Relaxed structures from a DFT study of the reaction N-H* + N-TiCl3* → (N)2TiCl2* + HCl (later ligand exchange; following N-H* + TiCl4 → N-TiCl3* + HCl; the grafted Ti is bonded to one N and two NH of the surface) on TiN(111), with a full layer of NH in the places of the next N

They can include metastable forms and reference structures, such as a clean host or a free molecule. Learned potentials proposed many of the starting structures, and made any amorphous part.

A slab (Cl2H10N48O12Ti49), relaxed in r2SCAN+rVV10 with the first 48 atoms held:
121
Lattice="10.3475 0 0 -5.1737 8.9612 0 0 0 25" pbc="T T F"
O 1.725 0 6
O 6.898 0 6
O -0.862 1.494 6
O 4.312 1.494 6
O 1.725 2.987 6
O 6.898 2.987 6
O -0.862 4.481 6
O 4.312 4.481 6
O -3.449 5.974 6
O 1.725 5.974 6
O -0.862 7.468 6
O 4.312 7.468 6
Ti 3.449 0 6.95
Ti 8.623 0 6.95
Ti 0.862 1.494 6.95
Ti 6.036 1.494 6.95
Ti -1.725 2.987 6.95
Ti 3.449 2.987 6.95
Ti 0.862 4.481 6.95
Ti 6.036 4.481 6.95
Ti -1.725 5.974 6.95
Ti 3.449 5.974 6.95
Ti -4.312 7.468 6.95
Ti 0.862 7.468 6.95
N 0 0 8.17
N 5.174 0 8.17
N 2.587 1.494 8.17
N 7.761 1.494 8.17
N 0 2.987 8.17
N 5.174 2.987 8.17
N -2.587 4.481 8.17
N 2.587 4.481 8.17
N 0 5.974 8.17
N 5.174 5.974 8.17
N -2.587 7.468 8.17
N 2.587 7.468 8.17
Ti 1.725 0 9.389
Ti 6.898 0 9.389
Ti -0.862 1.494 9.389
Ti 4.312 1.494 9.389
Ti 1.725 2.987 9.389
Ti 6.898 2.987 9.389
Ti -0.862 4.481 9.389
Ti 4.312 4.481 9.389
Ti -3.449 5.974 9.389
Ti 1.725 5.974 9.389
Ti -0.862 7.468 9.389
Ti 4.312 7.468 9.389
N 0.871 1.495 10.614
N 6.036 1.492 10.605
N -1.719 2.987 10.605
N 3.448 2.989 10.611
N 0.865 4.481 10.62
N 6.035 4.485 10.607
N -1.724 5.975 10.612
N 3.445 5.976 10.611
N -4.308 7.47 10.612
N 0.858 7.463 10.614
N -1.726 8.959 10.617
N 3.452 8.959 10.609
Ti 0.007 0.005 11.829
Ti 5.185 0.011 11.829
Ti 7.765 1.494 11.808
Ti -0.009 2.98 11.83
Ti 5.17 2.979 11.808
Ti -2.577 4.476 11.816
Ti 2.591 4.478 11.845
Ti -0.006 5.975 11.848
Ti 5.172 5.978 11.829
Ti -2.585 7.463 11.848
Ti 2.578 7.469 11.835
Ti 2.597 1.5 11.852
N 6.89 0 13.038
N -0.858 1.505 13.043
N 6.905 2.974 13.009
N 4.304 4.478 13.038
N -3.44 5.979 13.04
N 4.304 7.483 13.05
N 1.728 0.001 13.064
N 4.306 1.49 13.051
N 1.739 2.989 13.064
N -0.86 4.48 13.058
N 1.723 5.976 13.065
N -0.87 7.455 13.068
Ti 8.615 0.025 14.244
Ti 6.009 1.475 14.229
Ti 6.018 4.519 14.2
Ti 0.898 1.498 14.308
Ti -1.698 3.002 14.277
Ti 3.529 2.999 14.342
Ti 0.886 4.472 14.302
Ti 3.443 6.004 14.307
Ti 0.839 7.451 14.316
Ti 6.019 7.484 14.303
Ti -1.72 8.935 14.312
Ti -1.782 5.892 14.364
N 10.332 0.018 15.348
N 5.158 5.999 15.315
N 2.606 1.492 15.363
N 7.713 1.587 15.412
N 0.013 2.98 15.357
N 5.246 3.014 15.404
N 7.691 4.399 15.379
N 2.604 4.491 15.362
N -0.008 5.957 15.363
N -2.603 7.45 15.364
N 2.579 7.5 15.352
N 0.004 8.955 15.353
H 7.868 1.077 16.288
H 5.272 5.857 16.322
H 5.275 0.113 16.361
H 2.664 1.504 16.377
H -0.032 2.978 16.372
H 2.669 4.488 16.376
H -0.036 5.946 16.379
H -2.628 7.398 16.38
H 2.597 7.512 16.369
H 5.135 8.95 16.363
Ti 6.718 3.155 16.545
Cl 6.178 4.759 18.121
Cl 6.799 1.475 18.227
